Relaxed structures from a DFT study of these cases:
- an O vacancy with added S near the interface of amorphous HfO2 on amorphous InGa3Zn2O8
- an O vacancy near the interface of amorphous HfO2 on amorphous InGa3Zn2O8

They can include metastable forms and reference structures, such as a clean host or a free molecule. Learned potentials proposed many of the starting structures, and made any amorphous part.

A periodic cell (Ga30Hf40In10O159SZn20, charge +4), relaxed in r2SCAN:
260
Lattice="11 0 0 0 11 0 0 0 25.96" pbc="T T T"
Ga 0.888 4.881 0.267
O 0.617 1.405 0.477
Ga 1.869 9.34 0.582
O 4.427 10.943 0.664
O 4.588 5.704 0.762
O 0.659 7.983 0.815
O 3.517 8.445 0.935
Zn 4.874 1.849 0.976
In 9.674 2.437 1.044
O 10.304 5.817 1.023
O 7.713 9.956 1.354
O 1.89 5.594 1.714
O 7.269 5.849 1.734
Zn 7.308 0.834 1.774
Zn 7.183 7.949 1.788
In 9.817 9.871 1.865
O 1.042 10.361 1.925
O 3.237 1.974 2.093
Zn 5.8 4.564 2.111
Ga 4.597 9.769 2.122
Ga 1.446 1.34 2.168
O 6.269 2.61 2.17
Ga 0.524 6.824 2.34
O 9.176 7.832 2.31
Zn 2.764 3.851 2.381
O 9.362 0.892 2.488
In 3.511 6.82 2.463
O 0.877 3.179 2.565
O 8.936 3.662 2.563
Ga 8.979 5.523 2.567
O 5.36 8.094 2.818
O 5.828 0.061 3.042
O 4.213 4.808 3.331
O 1.706 7.894 3.272
O 3.382 10.186 3.452
O 10.643 5.797 3.623
Zn 4.128 1.038 3.664
Zn 7.592 2.847 3.67
Ga 1.524 9.732 3.708
O 1.184 0.772 4.026
Ga 0.42 4.177 4.071
O 10.33 9.695 4.063
O 8.197 6.085 4.262
In 10.096 0.858 4.514
In 9.122 7.957 4.472
Ga 6.782 10.655 4.539
O 3.693 6.972 4.692
Ga 5.568 7.864 4.678
O 7.178 8.896 4.743
O 8.034 1.018 4.971
O 10.378 2.99 5.051
O 6.665 3.606 5.13
Ga 3.704 5.1 5.115
O 3.684 2.084 5.156
O 1.872 4.727 5.154
Ga 7.318 5.229 5.587
O 1.724 9.502 5.601
O 5.914 6.393 5.728
In 1.969 1.212 5.935
Ga 2.832 8.1 5.863
O 5.876 0.278 6.023
Zn 5.115 2.851 6.13
O 4.616 8.743 6.289
O 9.855 7.852 6.42
Zn 0.023 9.357 6.55
O 10.825 0.355 6.568
Ga 7.46 1.154 6.799
O 4.114 4.493 6.848
Ga 10.499 3.288 6.851
Zn 1.675 5.253 7.085
Ga 4.746 10.387 7.149
O 1.205 2.656 7.254
O 8.127 5.261 7.272
O 2.119 7.215 7.295
O 3.08 0.167 7.416
O 10.782 5.014 7.367
Zn 5.637 7.301 7.378
Ga 9.586 6.426 7.52
O 9.104 2.298 7.598
O 6.317 2.369 7.601
O 8.284 10.759 7.797
Ga 9.916 0.573 8.217
O 7.18 7.753 8.403
In 7.703 3.662 8.63
O 0.338 9.843 8.668
O 5.73 10.506 8.704
Ga 4.317 4.628 8.751
O 4.548 6.617 8.835
Ga 2.155 10.329 8.783
Zn 2.004 2.402 8.903
Ga 7.389 9.497 8.901
Ga 2.788 7.28 9.038
O 2.438 5.285 9.137
O 10.058 7.019 9.233
O 3.461 9.126 9.247
Zn 5.481 1.499 9.287
O 3.896 2.825 9.304
O 6.068 4.663 9.648
O 2.052 0.669 10.028
O 9.917 1.039 10.043
Ga 10.706 8.63 9.989
O 7.169 2.1 10.081
In 6.281 6.741 10.169
O 8.886 9.4 10.216
O 1.495 7.746 10.335
O 8.882 4.27 10.35
O 1.019 3.078 10.476
Ga 9.486 5.974 10.637
Ga 4.615 9.881 10.572
Ga 1.684 4.775 10.728
O 6.202 8.905 10.672
Zn 0.496 0.305 11.041
O 4.824 0.646 10.999
Ga 8.322 1.079 11.06
In 3.325 2.014 11.342
O 8.092 6.941 11.353
Zn 7.096 3.583 11.467
O 0.117 5.504 11.483
In 10.295 3.051 11.638
O 3.137 4.128 11.74
Ga 7.794 8.936 11.69
O 4.932 6.704 11.814
O 0.277 9.364 11.839
Ga 1.932 8.313 12.086
O 3.616 9.23 12.174
O 7.66 10.852 12.214
O 8.46 2.428 12.418
Ga 4.432 5.133 12.509
O 10.856 1.09 12.661
O 5.905 4.061 12.842
O 2.116 6.623 12.933
O 2.63 1.067 13.046
Zn 5.339 8.064 13.102
O 0.668 3.655 13.299
O 7.138 8.617 13.37
Zn 10.473 10.289 13.4
S 8.8 5.798 13.528
Hf 0.434 5.598 13.595
O 9.805 7.128 13.61
Zn 3.2 10.331 13.77
Hf 7.109 0.553 14.106
Hf 1.142 1.866 14.159
O 1.937 8.719 14.331
O 4.15 5.295 14.399
O 5.475 1.862 14.457
Zn 8.502 8.299 14.647
O 8.881 10.32 14.654
O 9.627 5.043 14.769
Hf 3.079 7.044 14.843
Hf 5.521 3.869 14.914
O 4.801 8.067 14.965
O 0.476 10.934 15.098
O 1.416 5.798 15.332
O 8.057 1.77 15.385
O 10.55 2.275 15.383
O 5.969 10.546 15.359
O 2.481 2.364 15.584
O 3.191 10.632 15.69
O 7.136 4.601 15.755
Hf 9.698 0.616 16.061
Hf 9.023 3.545 16.061
Hf 4.497 1.109 16.171
O 7.818 7.654 16.31
Hf 1.449 9.527 16.301
Hf 6.074 8.838 16.571
O 4.781 3.252 16.665
O 10.835 7.899 16.698
O 2.589 7.643 16.752
O 0.103 4.132 17.028
Hf 0.887 6.231 17.281
Hf 1.922 3.067 17.359
O 5.382 7.113 17.503
O 10.356 10.316 17.495
O 5.869 1.077 17.636
Hf 7.026 5.768 17.629
O 9.373 1.865 17.743
O 8.669 4.453 17.731
O 7.594 9.788 17.761
Hf 9.17 8.456 17.858
O 3.371 1.726 18.034
O 2.192 10.005 18.033
O 2.329 4.907 18.131
O 5.031 9.574 18.159
O 0.816 1.89 18.552
Hf 3.679 8.025 18.571
Hf 5.262 2.768 18.765
O 6.087 4.603 18.831
O 8.249 6.88 18.782
Hf 10.196 3.661 18.953
O 10.819 5.734 18.98
O 1.665 7.477 19.089
Hf 10.141 0.503 19.201
Hf 6.475 10.928 19.287
Hf 2.746 0.386 19.481
O 10.181 8.398 19.593
O 6.953 2.046 19.764
O 3.87 6.452 19.842
O 4.68 0.905 20.07
Hf 1.808 5.628 20.108
O 8.468 10.75 20.08
O 3.279 9.408 20.203
O 0.768 10.821 20.219
O 8.897 4.49 20.255
O 0.795 3.881 20.383
O 9.866 2.093 20.477
O 4.351 3.478 20.473
Hf 9.492 6.454 20.526
Hf 0.953 8.788 20.645
O 6.216 9.766 21.012
O 2.392 1.653 21.149
Hf 7.673 3.199 21.277
O 8.112 7.682 21.347
Hf 4.705 5.325 21.389
O 0.441 6.777 21.363
Hf 0.562 2.253 21.619
O 6.68 4.909 21.824
Hf 8.181 9.622 21.847
O 2.656 5.552 21.909
Hf 4.259 2.016 22.05
Hf 4.423 9.046 21.959
O 10.359 9.45 21.988
O 5.34 7.184 22.121
O 2.311 8.436 22.234
O 6.273 2.14 22.497
O 9.162 5.676 22.471
O 4.23 10.973 22.557
O 8.734 2.831 22.966
O 4.289 3.967 22.977
Hf 7.298 6.665 22.976
O 0.516 3.471 23.186
Hf 1.657 6.782 23.218
O 0.482 0.933 23.293
O 7.323 8.673 23.528
O 8.74 10.761 23.513
Hf 10.716 10.148 23.821
Hf 9.679 4.4 23.945
O 0.339 8.202 24.048
O 3.208 1.743 24.074
O 4.326 8.931 24.074
Hf 7.153 2.164 24.407
O 5.863 5.912 24.48
O 3.164 6.353 24.478
O 6.116 0.297 24.642
O 0.339 5.796 24.585
Hf 3.96 10.878 24.602
Hf 1.308 2.2 24.739
O 8.564 6.448 24.737
Hf 4.189 4.463 24.888
O 1.95 10.331 25.009
O 8.11 3.843 25.167
Hf 7.542 9.97 25.191
O 5.49 2.98 25.413
Hf 4.721 7.446 25.39
Hf 10.2 7.364 25.494
O 10.723 3.517 25.577
O 2.377 3.823 25.61
O 9.647 9.42 25.57
Zn 7.254 5.428 25.844
O 8.224 1.2 25.888
O 6.399 8.339 25.952

A periodic cell (Ga30Hf40In10O159SZn20, charge +4), relaxed in r2SCAN:
260
Lattice="11 0 0 0 11 0 0 0 25.96" pbc="T T T"
Ga 0.942 4.814 0.245
O 0.689 1.302 0.337
Ga 1.906 9.329 0.553
O 4.612 5.711 0.74
O 4.365 10.975 0.66
O 0.662 7.998 0.805
O 3.555 8.446 0.916
Zn 4.851 1.874 0.996
O 10.354 5.804 0.964
In 9.775 2.439 1.059
O 7.758 9.951 1.343
Zn 7.344 0.844 1.731
O 1.923 5.505 1.713
O 7.27 5.868 1.716
Zn 7.171 7.966 1.792
In 9.863 9.826 1.821
O 1.117 10.355 1.914
Ga 1.474 1.299 2.079
Zn 5.804 4.574 2.096
Ga 4.581 9.771 2.105
O 3.233 2.023 2.167
O 6.287 2.619 2.167
O 0.673 3.055 2.314
Ga 0.594 6.782 2.289
O 9.142 7.783 2.311
O 9.408 0.866 2.439
O 8.967 3.714 2.545
Ga 8.978 5.595 2.536
In 3.546 6.774 2.463
Zn 2.74 3.836 2.698
O 5.316 8.071 2.86
O 5.839 0.055 2.996
O 1.785 7.867 3.186
O 4.332 4.912 3.398
O 3.421 10.164 3.489
Zn 7.634 2.862 3.632
O 10.665 5.805 3.57
Zn 4.125 1.015 3.685
Ga 1.575 9.683 3.715
Ga 0.259 4.074 3.826
O 1.241 0.788 4.011
O 10.396 9.659 3.983
O 8.247 6.058 4.303
In 10.147 0.835 4.444
In 9.143 7.961 4.456
Ga 6.826 10.655 4.474
O 1.979 4.242 4.572
Ga 5.548 7.874 4.701
O 7.181 8.892 4.707
O 8.077 1.011 4.893
O 3.545 6.922 4.883
O 10.314 3.002 4.98
O 6.749 3.544 5.17
Ga 3.521 5.078 5.154
O 3.782 1.946 5.282
Ga 7.293 5.213 5.575
O 1.73 9.411 5.609
O 5.947 6.436 5.734
In 1.955 1.274 5.947
O 5.967 0.261 6.004
Zn 5.138 2.959 6.11
Ga 2.846 8.083 6.088
O 9.795 7.942 6.427
O 4.663 8.706 6.369
O 10.882 0.351 6.465
Zn 0.062 9.363 6.606
Ga 7.518 1.225 6.717
Ga 10.491 3.504 6.726
O 4.126 4.549 6.849
Ga 4.789 10.401 7.064
O 1.058 2.665 7.254
O 10.556 5.236 7.291
O 9.099 2.395 7.421
O 7.896 5.293 7.367
Zn 5.78 7.26 7.422
O 3.134 0.134 7.459
O 6.332 2.376 7.621
Ga 9.111 6.717 7.601
O 2.187 7.519 7.727
O 8.347 10.85 7.756
Ga 9.998 0.761 8.045
Zn 0.986 6.052 8.128
O 7.454 7.797 8.269
O 0.48 9.828 8.602
In 7.767 3.588 8.689
Ga 4.229 4.702 8.746
O 5.712 10.532 8.695
Ga 7.444 9.573 8.844
Zn 5.135 1.513 8.869
Zn 1.857 2.572 8.892
O 4.688 6.631 8.926
Ga 2.244 10.353 8.888
O 3.768 2.932 9.156
O 10.206 7.109 9.166
Ga 2.943 7.479 9.475
O 2.449 5.589 9.558
O 3.516 9.26 9.716
O 10.275 1.155 9.812
O 6.007 4.431 9.851
O 2.052 0.783 10
O 7.645 1.855 10.049
O 9.187 4.281 10.04
Ga 10.727 8.817 9.963
O 8.92 9.631 10.19
In 6.315 6.618 10.301
Ga 9.594 5.995 10.546
O 6.386 8.902 10.53
O 1.366 3.27 10.637
O 1.338 7.924 10.604
Ga 4.942 10.116 10.701
O 4.916 1.071 10.828
Ga 8.743 0.658 10.913
Zn 6.183 2.667 10.962
O 8.177 6.938 11.159
Zn 0.649 0.407 11.286
In 3.142 2.085 11.324
In 10.406 3.12 11.283
Ga 1.906 5.001 11.277
O 10.966 5.361 11.583
Ga 7.881 8.85 11.71
O 3.537 4.077 11.836
O 4.983 6.798 11.934
O 10.973 9.653 11.884
O 7.746 10.747 12.243
O 10.042 1.289 12.315
Ga 1.004 8.069 12.458
O 4.644 9.927 12.539
Ga 4.55 5.261 12.73
O 2.079 0.986 12.82
O 6.964 2.264 12.763
O 2.042 6.286 12.77
S 7.483 3.733 13.145
O 0.551 3.542 13.229
Zn 5.485 8.289 13.199
O 10.469 7.395 13.355
O 7.421 8.247 13.381
Zn 9.961 10.409 13.38
O 6.088 4.425 13.491
Zn 3.108 10.382 13.597
Hf 0.134 5.491 13.737
O 2.029 8.675 13.909
Hf 6.933 0.515 14.091
Hf 1.01 1.938 14.335
Zn 8.694 7.255 14.43
O 3.926 5.202 14.487
O 9.34 5.288 14.625
Hf 2.973 7.038 14.738
O 8.593 10.476 14.738
O 5.097 1.755 14.891
O 0.22 0.039 15.017
O 4.814 7.822 14.957
O 10.245 2.435 15.271
O 1.319 5.869 15.285
O 5.871 10.319 15.275
O 7.785 1.8 15.402
Hf 4.947 3.697 15.394
O 2.332 2.692 15.537
O 2.834 10.656 15.512
Hf 8.622 3.721 15.686
Hf 9.477 0.745 16.069
O 6.661 4.468 16.051
O 7.893 7.495 16.254
Hf 1.207 9.584 16.345
Hf 4.492 0.419 16.426
Hf 6.147 8.607 16.419
O 2.505 7.745 16.616
O 10.806 7.922 16.665
O 0.351 4.117 17.092
O 4.304 3.623 17.215
Hf 0.881 6.22 17.266
O 10.255 10.326 17.409
Hf 2.136 3.158 17.479
O 8.722 4.493 17.476
O 5.426 7.116 17.614
O 4.736 9.65 17.581
O 5.972 1.122 17.683
O 9.357 1.821 17.824
Hf 6.976 5.678 17.805
Hf 9.121 8.42 17.81
O 7.46 9.649 17.809
O 3.394 1.468 17.933
O 1.998 10.031 18.017
O 2.39 5.117 18.142
Hf 3.625 8.04 18.48
O 0.908 1.848 18.552
Hf 10.209 3.625 18.78
O 8.229 6.869 18.812
Hf 5.265 2.711 18.879
O 10.789 5.765 18.923
O 6.13 4.58 19.143
O 1.661 7.522 19.057
Hf 10.231 0.495 19.172
Hf 6.626 0.003 19.334
Hf 2.747 0.358 19.505
O 10.161 8.409 19.547
O 7.03 2.032 19.829
O 3.888 6.528 19.838
O 3.462 9.431 20.049
O 4.742 0.925 20.058
O 8.89 4.459 20.093
Hf 1.821 5.668 20.091
O 8.55 10.753 20.077
O 0.85 3.883 20.242
O 0.811 10.794 20.265
O 9.914 2.093 20.44
O 4.228 3.441 20.463
Hf 9.495 6.397 20.479
Hf 0.88 8.765 20.628
O 6.277 9.754 20.951
O 2.434 1.619 21.134
Hf 7.764 3.224 21.293
Hf 4.76 5.307 21.285
O 0.435 6.759 21.341
O 8.179 7.659 21.367
Hf 0.606 2.284 21.54
O 6.705 4.89 21.846
O 2.705 5.548 21.874
Hf 4.47 9.007 21.897
Hf 8.227 9.599 21.854
O 10.373 9.419 21.992
Hf 4.291 2.002 22.073
O 5.391 7.156 22.08
O 2.37 8.413 22.101
O 9.156 5.556 22.388
O 6.306 2.139 22.491
O 4.278 10.933 22.514
O 4.343 3.975 22.947
O 8.777 2.785 22.977
Hf 7.316 6.635 22.951
O 0.535 3.48 23.105
O 0.519 0.924 23.213
Hf 1.722 6.776 23.183
O 7.334 8.669 23.512
O 8.784 10.743 23.51
Hf 10.776 10.153 23.816
Hf 9.71 4.383 23.925
O 3.252 1.702 24.016
O 0.414 8.198 24.009
O 4.364 8.898 24.022
Hf 7.174 2.164 24.41
O 0.393 5.774 24.536
O 5.904 5.926 24.474
O 3.199 6.359 24.457
Hf 3.995 10.838 24.567
O 6.137 0.277 24.654
Hf 1.341 2.19 24.654
O 8.623 6.435 24.672
Hf 4.228 4.464 24.857
O 1.988 10.26 24.941
O 8.117 3.86 25.13
Hf 7.583 9.962 25.174
O 5.499 2.967 25.411
Hf 10.267 7.332 25.434
Hf 4.753 7.441 25.379
O 10.761 3.477 25.52
O 2.408 3.808 25.499
O 9.692 9.394 25.545
Zn 7.299 5.446 25.829
O 8.262 1.212 25.878
O 6.415 8.358 25.954

A periodic cell (Ga30Hf40In10O159SZn20, charge +4), relaxed in r2SCAN:
260
Lattice="11 0 0 0 11 0 0 0 25.96" pbc="T T T"
O 0.683 1.305 0.35
Ga 0.908 4.768 0.281
Ga 1.884 9.318 0.562
O 4.59 5.691 0.735
O 4.345 10.976 0.661
O 0.617 8.006 0.819
O 3.539 8.44 0.913
Zn 4.834 1.871 1.014
O 10.336 5.78 0.97
In 9.745 2.44 1.071
O 7.732 9.947 1.318
Zn 7.328 0.839 1.724
O 1.916 5.512 1.71
O 7.254 5.866 1.699
Zn 7.149 7.965 1.784
In 9.847 9.82 1.804
O 1.112 10.362 1.911
Ga 1.467 1.319 2.086
Zn 5.791 4.582 2.098
Ga 4.572 9.784 2.114
O 3.225 2.044 2.185
O 6.268 2.632 2.167
O 0.66 3.091 2.3
Ga 0.585 6.78 2.293
O 9.114 7.784 2.299
O 9.388 0.858 2.422
Ga 8.953 5.593 2.542
In 3.536 6.793 2.476
O 8.927 3.711 2.556
Zn 2.757 3.859 2.725
O 5.312 8.091 2.861
O 5.827 0.074 3.005
O 1.778 7.871 3.18
O 4.341 4.961 3.416
O 3.408 10.176 3.492
O 10.64 5.817 3.569
Zn 4.106 1.027 3.715
Zn 7.587 2.871 3.656
Ga 1.555 9.689 3.704
Ga 0.273 4.1 3.836
O 1.23 0.812 3.999
O 10.381 9.673 3.954
O 8.205 6.084 4.284
In 10.142 0.852 4.428
In 9.121 7.986 4.444
Ga 6.809 10.695 4.496
O 1.992 4.314 4.567
Ga 5.531 7.913 4.718
O 7.166 8.932 4.72
O 8.075 1.055 4.87
O 3.558 6.993 4.91
O 10.349 3.014 4.987
O 6.725 3.54 5.226
Ga 3.537 5.139 5.176
O 3.75 1.974 5.302
Ga 7.262 5.235 5.565
O 1.706 9.441 5.591
O 5.929 6.47 5.753
O 5.965 0.359 6.01
In 1.937 1.249 5.963
Ga 2.882 8.182 6.114
Zn 5.101 2.938 6.211
O 9.777 8.008 6.41
O 4.693 8.795 6.398
O 10.877 0.367 6.455
Zn 0.073 9.386 6.637
Ga 7.53 1.323 6.695
Ga 10.524 3.553 6.729
O 4.112 4.573 6.868
Ga 4.828 10.508 7.134
O 10.602 5.317 7.178
O 1.049 2.65 7.285
O 7.926 5.354 7.321
O 3.105 0.085 7.429
O 9.103 2.46 7.405
Zn 5.779 7.321 7.438
Ga 9.14 6.755 7.572
O 6.365 2.417 7.7
O 2.191 7.605 7.736
O 8.356 10.941 7.741
Ga 10.011 0.836 8.021
Zn 1.007 6.097 8.087
O 7.468 7.845 8.26
O 0.489 9.865 8.634
In 7.786 3.696 8.665
O 5.794 10.575 8.722
Ga 4.233 4.747 8.761
Ga 7.462 9.625 8.779
Zn 1.973 2.628 8.873
O 4.675 6.671 8.94
Ga 2.274 10.377 8.909
O 10.229 7.152 9.142
O 3.883 2.98 9.231
Zn 5.585 1.618 9.285
O 2.435 5.607 9.5
Ga 2.943 7.508 9.478
O 10.188 1.212 9.805
O 9.382 4.334 9.81
O 3.519 9.284 9.787
O 6.155 4.588 9.867
O 2.048 0.829 9.974
Ga 10.752 8.818 9.969
O 8.874 9.714 10.174
O 7.538 2.062 10.286
In 6.327 6.683 10.312
Ga 9.61 6.003 10.513
O 1.302 3.267 10.586
O 1.367 7.904 10.632
O 6.324 8.874 10.564
Ga 4.92 10.101 10.816
Ga 8.71 0.716 10.899
O 4.902 0.955 10.955
O 8.234 7.004 11.13
Zn 0.65 0.421 11.226
Ga 1.865 4.99 11.191
In 3.213 2.101 11.297
In 10.351 3.156 11.292
Zn 6.713 3.325 11.45
O 0.008 5.442 11.572
Ga 7.867 8.896 11.632
O 3.38 4.101 11.839
O 10.955 9.592 11.84
O 5.069 6.637 12.023
O 7.665 10.874 12.207
O 10.111 1.222 12.313
O 8.556 4.105 12.347
Ga 1.008 8.051 12.49
Ga 4.644 5.032 12.719
O 4.776 9.906 12.707
O 2.113 0.901 12.767
O 2.03 6.287 12.82
O 5.836 3.66 13.104
O 0.548 3.514 13.207
Zn 5.491 8.142 13.222
O 7.4 8.388 13.315
Zn 9.953 10.415 13.3
O 10.463 7.36 13.484
Zn 3.127 10.347 13.601
S 8.04 4.674 13.73
Hf 0.249 5.457 13.698
O 2.051 8.621 13.947
Hf 6.782 0.268 14.06
Hf 0.96 1.834 14.209
Zn 8.789 7.714 14.447
O 4.052 5.115 14.504
O 9.425 5.016 14.668
Hf 3.033 6.926 14.722
O 8.581 10.254 14.68
O 5.093 1.497 14.81
O 0.216 10.88 14.949
O 4.848 7.73 14.999
O 7.747 1.621 15.219
O 10.228 2.236 15.194
Hf 5.063 3.507 15.234
O 1.385 5.756 15.291
O 2.257 2.544 15.449
O 5.888 10.167 15.385
O 2.843 10.557 15.527
Hf 8.665 3.408 15.878
Hf 9.464 0.535 15.964
O 6.682 4.296 16.061
O 7.921 7.469 16.197
Hf 1.244 9.469 16.294
Hf 4.47 0.323 16.453
Hf 6.139 8.489 16.496
O 2.519 7.65 16.609
O 10.799 7.825 16.648
O 4.293 3.423 17.048
O 0.281 4.064 17.019
Hf 0.886 6.14 17.254
Hf 2.096 3.061 17.359
O 10.23 10.244 17.384
O 8.707 4.445 17.534
O 9.253 1.802 17.633
O 5.403 7.003 17.648
O 5.949 1.059 17.666
O 4.732 9.576 17.657
Hf 6.958 5.564 17.792
Hf 9.121 8.336 17.817
O 7.458 9.561 17.831
O 3.321 1.383 17.929
O 1.978 9.939 17.998
O 2.362 4.974 18.128
O 0.798 1.839 18.466
Hf 3.595 7.958 18.492
Hf 5.196 2.637 18.838
Hf 10.218 3.601 18.79
O 8.2 6.791 18.784
O 10.786 5.686 18.922
O 1.64 7.431 19.038
Hf 10.194 0.486 19.086
O 6.11 4.461 19.099
Hf 6.596 10.937 19.324
Hf 2.712 0.27 19.504
O 10.146 8.312 19.544
O 6.975 1.963 19.806
O 3.847 6.432 19.832
O 4.689 0.86 20.037
O 8.538 10.707 20.04
O 8.88 4.412 20.12
Hf 1.799 5.581 20.087
O 3.388 9.355 20.068
O 0.733 10.744 20.196
O 0.811 3.814 20.271
O 9.87 2.047 20.37
O 4.205 3.394 20.458
Hf 9.469 6.354 20.482
Hf 0.863 8.707 20.617
O 6.245 9.719 20.949
O 2.373 1.555 21.11
Hf 7.697 3.178 21.259
Hf 4.712 5.258 21.323
O 0.417 6.705 21.328
O 8.137 7.622 21.337
Hf 0.539 2.205 21.539
O 6.673 4.859 21.826
Hf 8.21 9.562 21.83
O 2.66 5.49 21.883
Hf 4.433 8.97 21.915
O 10.361 9.363 21.976
Hf 4.242 1.962 22.061
O 5.346 7.121 22.072
O 2.332 8.368 22.112
O 9.131 5.562 22.402
O 6.255 2.105 22.476
O 4.237 10.901 22.509
O 8.743 2.756 22.927
Hf 7.287 6.614 22.948
O 4.306 3.933 22.956
O 0.494 3.428 23.091
O 0.487 0.879 23.215
Hf 1.683 6.726 23.189
O 7.299 8.645 23.484
O 8.767 10.703 23.484
Hf 10.753 10.102 23.808
Hf 9.687 4.343 23.898
O 3.215 1.671 24.004
O 0.391 8.155 24.015
O 4.335 8.876 24.024
Hf 7.135 2.144 24.395
O 0.357 5.733 24.538
O 5.872 5.902 24.461
O 3.175 6.334 24.452
O 6.111 0.251 24.636
Hf 3.968 10.818 24.572
Hf 1.311 2.163 24.652
O 8.582 6.447 24.677
Hf 4.197 4.441 24.868
O 1.961 10.236 24.94
O 8.074 3.854 25.076
Hf 7.559 9.938 25.156
O 5.469 2.941 25.404
Hf 10.241 7.295 25.442
Hf 4.726 7.417 25.384
O 10.718 3.452 25.512
O 2.373 3.781 25.498
O 9.666 9.371 25.529
Zn 7.276 5.431 25.818
O 8.233 1.213 25.86
O 6.392 8.338 25.935
